Relaxed surfaces of SiTeLi2Mg2 (R-3m)

Miller indices refer to the conventional cell with roughly a = 4.5 Å, c = 22.5 Å. A slab's termination, or an adsorbate's site, needn't be the most stable one. Unless it was free, the lattice is the bulk crystal's, which may come from another functional.

A (0001) slab (4 Li, 4 Mg, 2 Si and 2 Te atoms), relaxed in r2SCAN with the first 5 atoms held:
12
Lattice="4.4953 0 0 -2.2476 3.893 0 0 0 27.5593" pbc="T T F"
Mg 2.248 1.298 11.17
Si 0 2.595 12.006
Mg 0 0 12.843
Li 0 2.595 14.717
Te 0 0 15.785
Li 0 0 7.532
Te 2.248 1.298 8.208
Li 0 2.595 9.345
Li 2.248 1.298 16.849
Mg 0 0 18.715
Si 2.248 1.298 19.583
Mg 0 2.595 20.29

A (01-12) slab (8 Li, 8 Mg, 4 Si and 4 Te atoms), relaxed in r2SCAN:
24
Lattice="4.4953 0 0 0 7.99 0 0 0 27.2772" pbc="T T F"
Li 2.248 4.254 7.25
Mg 0 7.907 7.491
Te 0 2.748 7.92
Si 2.248 6.729 8.146
Li 2.248 1.357 8.983
Mg 0 5.458 9.116
Mg 2.248 6.698 10.844
Li 0 2.896 10.858
Te 2.248 1.494 11.791
Si 0 5.455 11.802
Li 0 0.035 12.671
Mg 2.248 4.261 12.754
Mg 0 5.397 14.523
Li 2.248 1.632 14.606
Te 0 0.173 15.487
Si 2.248 4.202 15.475
Mg 0 2.959 16.434
Li 2.248 6.762 16.419
Mg 2.248 4.199 18.162
Li 0 0.31 18.295
Si 0 2.928 19.131
Te 2.248 6.91 19.357
Mg 2.248 1.75 19.787
Li 0 5.403 20.027

A (01-15) slab (10 Li, 10 Mg, 5 Si and 5 Te atoms), relaxed in r2SCAN with the first 12 atoms held:
30
Lattice="4.4953 0 0 2.2476 9.9601 0 0 0 28.3401" pbc="T T F"
Mg 2.248 6.184 11.439
Si 4.495 4.704 11.879
Mg 2.248 3.224 12.319
Li 2.248 0.112 13.067
Te 2.248 8.416 13.356
Li 4.495 6.76 13.645
Mg 4.495 3.648 14.393
Si 2.248 2.168 14.833
Mg 4.495 0.688 15.273
Li 2.248 7.536 16.021
Te 4.495 5.88 16.31
Li 2.248 4.224 16.598
Li 2.248 5.336 7.17
Te 4.495 3.671 7.298
Li 2.248 2.351 7.871
Mg 4.495 8.521 8.8
Si 2.248 7.24 8.97
Mg 4.495 5.65 9.336
Li 4.495 2.705 10.029
Te 2.248 1.017 10.3
Li 2.248 9.306 10.705
Mg 2.248 1.114 17.345
Si 2.248 9.627 17.813
Mg 4.495 8.089 18.234
Li 4.495 5.006 18.952
Li 4.495 1.787 19.395
Te 2.248 3.309 19.372
Mg 2.248 8.476 20.256
Si 4.495 7.073 20.71
Mg 2.248 5.708 20.935

A (01-18) slab (10 Li, 10 Mg, 5 Si and 5 Te atoms), relaxed in r2SCAN:
30
Lattice="4.4953 0 0 0 12.8405 0 0 0 23.684" pbc="T T F"
Te 2.248 3.377 7.185
Si 2.248 9.634 7.277
Li 0 1.929 7.376
Mg 0 8.158 7.423
Mg 0 10.983 7.371
Li 0 4.876 7.488
Te 0 0.141 9.47
Mg 2.248 8.101 9.486
Li 2.248 11.251 9.458
Li 2.248 1.87 9.596
Mg 2.248 4.975 9.599
Si 0 6.534 9.56
Mg 0 4.922 11.738
Li 0 8.147 11.748
Si 2.248 3.398 11.842
Te 2.248 9.818 11.842
Mg 0 1.874 11.946
Li 0 11.49 11.936
Si 0 0.262 14.124
Mg 2.248 1.821 14.085
Li 2.248 4.926 14.088
Te 0 6.655 14.214
Li 2.248 8.385 14.226
Mg 2.248 11.536 14.198
Li 0 1.92 16.196
Li 0 4.867 16.308
Mg 0 8.654 16.313
Mg 0 11.479 16.261
Si 2.248 10.003 16.407
Te 2.248 3.419 16.499
